Relaxed surfaces of ScYSe2 (R3m)

Miller indices refer to the conventional cell with roughly a = 3.9 Å, c = 20.6 Å. A slab's termination, or an adsorbate's site, needn't be the most stable one. Unless it was free, the lattice is the bulk crystal's, which may come from another functional.

A (01-12) slab (3 Sc, 6 Se and 3 Y atoms), relaxed in RPBE with the first 7 atoms held:
12
Lattice="3.9215 0 0 0 7.2907 0 0 0 23.4358" pbc="T T F"
Se 0 0.824 6.452
Sc 1.961 6.324 7.154
Se 0 4.453 7.385
Y 1.961 2.387 8.04
Se 1.961 7.158 9.628
Sc 0 5.167 10.169
Se 1.961 3.412 10.787
Y 0 1.37 11.381
Se 0 6.063 12.89
Sc 1.961 4.064 13.295
Y 1.961 0.427 14.236
Se 0 2.479 14.331

A (01-12) slab (3 Sc, 6 Se and 3 Y atoms), relaxed in RPBE with the first 7 atoms held:
12
Lattice="3.9215 0 0 0 7.2907 0 0 0 23.4358" pbc="T T F"
Se 0 2.487 6.644
Y 1.961 0.443 6.741
Sc 1.961 4.086 7.647
Se 0 6.076 8.073
Y 0 1.362 9.628
Se 1.961 3.412 10.149
Sc 0 5.167 10.767
Se 1.961 7.153 11.221
Y 1.961 2.387 12.869
Se 0 4.452 13.536
Sc 1.961 6.322 13.719
Se 0 0.819 14.436

A (01-12) slab with N added as an adsorbate (1 N, 6 Sc, 12 Se and 6 Y atoms), relaxed in RPBE with the first 14 atoms held:
25
Lattice="-7.8431 0 0 -3.9215 -7.2907 0 0 0 23.4358" pbc="T T F"
Se -7.843 -6.467 6.452
Se -3.922 -6.467 6.452
Sc -5.882 -0.967 7.154
Sc -1.961 -0.967 7.154
Se -7.843 -2.838 7.385
Se -3.922 -2.838 7.385
Y -9.804 -4.904 8.04
Y -5.882 -4.904 8.04
Se -5.882 -0.133 9.628
Se -1.961 -0.133 9.628
Sc -7.843 -2.123 10.169
Sc -3.922 -2.123 10.169
Se -9.804 -3.878 10.787
Se -5.882 -3.878 10.787
Y -7.807 -5.894 11.335
Y -3.958 -5.894 11.335
Se -7.877 -1.185 12.813
Se -3.888 -1.185 12.813
Sc -1.961 -3.199 13.263
Y -5.882 -6.844 14.166
Sc -5.882 -2.849 14.159
Se -7.857 -4.829 14.299
Se -3.907 -4.829 14.299
Y -9.804 -6.982 14.532
N -5.882 -1.515 15.454

A (01-12) slab with N added as an adsorbate (1 N, 6 Sc, 12 Se and 6 Y atoms), relaxed in RPBE with the first 14 atoms held:
25
Lattice="-7.8431 0 0 -3.9215 -7.2907 0 0 0 23.4358" pbc="T T F"
Se -7.843 -6.467 6.452
Se -3.922 -6.467 6.452
Sc -5.882 -0.967 7.154
Sc -1.961 -0.967 7.154
Se -7.843 -2.838 7.385
Se -3.922 -2.838 7.385
Y -9.804 -4.904 8.04
Y -5.882 -4.904 8.04
Se -5.882 -0.133 9.628
Se -1.961 -0.133 9.628
Sc -7.843 -2.123 10.169
Sc -3.922 -2.123 10.169
Se -9.804 -3.878 10.787
Se -5.882 -3.878 10.787
Y -3.922 -5.855 11.319
Y -7.843 -5.894 11.448
Se -7.842 -1.14 12.742
Se -3.92 -1.133 13.094
Sc -5.966 -3.128 13.243
Sc -1.875 -3.128 13.243
Se -3.921 -4.627 14.101
Se -7.842 -4.785 14.321
Y -10.111 -6.883 14.685
Y -5.573 -6.883 14.684
N -7.842 -0.13 15.743

A (01-12) slab with N added as an adsorbate (1 N, 6 Sc, 12 Se and 6 Y atoms), relaxed in RPBE with the first 14 atoms held:
25
Lattice="-7.8431 0 0 -3.9215 -7.2907 0 0 0 23.4358" pbc="T T F"
Se -7.843 -6.467 6.452
Se -3.922 -6.467 6.452
Sc -5.882 -0.967 7.154
Sc -1.961 -0.967 7.154
Se -7.843 -2.838 7.385
Se -3.922 -2.838 7.385
Y -9.804 -4.904 8.04
Y -5.882 -4.904 8.04
Se -5.882 -0.133 9.628
Se -1.961 -0.133 9.628
Sc -7.843 -2.123 10.169
Sc -3.922 -2.123 10.169
Se -9.804 -3.878 10.787
Se -5.882 -3.878 10.787
Y -7.857 -5.901 11.316
Y -3.91 -5.89 11.311
Se -4.021 -1.174 12.711
Se -7.851 -1.132 12.786
Sc -1.719 -3.188 13.59
Y -9.749 -6.917 14.24
Se -7.722 -4.98 14.204
Se -3.935 -4.94 14.314
Y -5.96 -7.24 14.425
N -2.27 -2.011 15.192
Sc -4.1 -2.426 15.391

A (01-12) slab (6 Sc, 12 Se and 6 Y atoms), relaxed in RPBE with the first 14 atoms held:
24
Lattice="-7.8431 0 0 -3.9215 -7.2907 0 0 0 23.4358" pbc="T T F"
Se -7.843 -6.467 6.452
Se -3.922 -6.467 6.452
Sc -5.882 -0.967 7.154
Sc -1.961 -0.967 7.154
Se -7.843 -2.838 7.385
Se -3.922 -2.838 7.385
Y -9.804 -4.904 8.04
Y -5.882 -4.904 8.04
Se -5.882 -0.133 9.628
Se -1.961 -0.133 9.628
Sc -7.843 -2.123 10.169
Sc -3.922 -2.123 10.169
Se -9.804 -3.878 10.787
Se -5.882 -3.878 10.787
Y -7.843 -5.921 11.374
Y -3.921 -5.921 11.374
Se -7.846 -1.219 12.876
Se -3.919 -1.219 12.876
Sc -5.882 -3.211 13.301
Sc -1.961 -3.22 13.299
Y -9.804 -6.864 14.232
Y -5.882 -6.863 14.237
Se -7.841 -4.808 14.33
Se -3.923 -4.808 14.33
